Relaxed point defects in Cd2Sb2O7 (Imma)

Each is one defect in a periodic cell, named by the atoms that it adds and removes. Nearby atoms may have rearranged, and its site needn't be the most stable one. Unless it was free, the lattice is the bulk crystal's, which may come from another functional.

One O vacancy (Cd16O55Sb16), relaxed in HSE06:
87
Lattice="7.2345 0 -7.3897 14.4691 0 0 -7.2345 -10.2144 0" pbc="T T T"
Cd 0 -10.135 -7.247
Cd 7.235 -10.143 -7.247
Sb 10.82 -0.139 -7.241
Sb 18.118 -0.139 -7.241
O 5.178 -6.467 -7.128
O 9.291 -6.467 -7.128
O 12.308 -6.47 -7.065
O 16.63 -6.47 -7.065
O 5.067 -9.145 -6.76
O 9.402 -9.145 -6.76
O 2.112 -9.181 -6.699
O 12.357 -9.181 -6.699
O 7.235 -7.829 -6.242
O 14.469 -7.742 -6.218
O 3.706 -4.232 -5.856
O 10.763 -4.232 -5.856
Sb 5.436 -7.649 -5.557
Sb 9.033 -7.649 -5.557
O 14.469 -4.076 -5.558
O 7.235 -4.023 -5.6
Cd 12.664 -2.556 -5.566
Cd 16.275 -2.556 -5.566
Sb 1.813 -7.651 -5.523
Sb 12.656 -7.651 -5.523
Cd 5.435 -2.556 -5.523
Cd 9.034 -2.556 -5.523
O 10.832 -1.075 -5.486
O 18.107 -1.075 -5.486
O 7.235 -0.894 -5.263
O 14.469 -0.87 -5.27
O 3.637 -7.545 -4.87
O 10.832 -7.545 -4.87
O 5.755 -6.13 -4.386
O 8.714 -6.13 -4.386
O 1.495 -6.199 -4.286
O 12.974 -6.199 -4.286
O -1.512 -8.879 -4.002
O 1.512 -8.879 -4.002
O 5.754 -8.826 -4.019
O 8.715 -8.826 -4.019
Cd 3.571 -5.175 -3.854
Cd 10.898 -5.175 -3.854
Sb 7.235 -4.975 -3.827
Sb 14.469 -4.935 -3.739
Sb 0 -10.085 -3.567
Sb 7.235 -10.07 -3.572
Cd 3.614 -0.073 -3.565
Cd 10.855 -0.073 -3.565
O 1.65 -3.608 -3.529
O 12.819 -3.608 -3.529
O 5.762 -3.708 -3.38
O 8.707 -3.708 -3.38
O 12.984 -0.96 -2.971
O 15.954 -0.96 -2.971
O 5.786 -0.998 -2.931
O 8.683 -0.998 -2.931
O 3.659 -2.33 -2.501
O 10.811 -2.33 -2.501
O 7.235 -5.968 -2.107
Cd 5.472 -7.62 -1.865
Cd 8.997 -7.62 -1.865
O 3.627 -6.239 -1.899
O 10.843 -6.239 -1.899
Sb 1.83 -2.533 -1.904
Sb 12.639 -2.533 -1.904
O 7.235 -9.09 -1.801
O 0 -9.034 -1.799
Cd -1.991 -7.884 -1.752
Cd 1.991 -7.884 -1.752
Sb 5.443 -2.545 -1.817
Sb 9.026 -2.545 -1.817
O -3.675 -9.381 -1.576
O 3.675 -9.381 -1.576
O 0 -2.717 -1.268
O 7.235 -2.696 -1.092
O -2.093 -4.142 -0.832
O 2.093 -4.142 -0.832
O 5.074 -4.08 -0.694
O 9.395 -4.08 -0.694
O 2.121 -1.425 -0.288
O 5.11 -1.371 -0.26
O 9.359 -1.371 -0.26
O 12.348 -1.425 -0.288
Sb 3.588 -5.233 -0.155
Sb 10.881 -5.233 -0.155
Cd 0 -4.97 -0.201
Cd 7.235 -5.072 -0.1
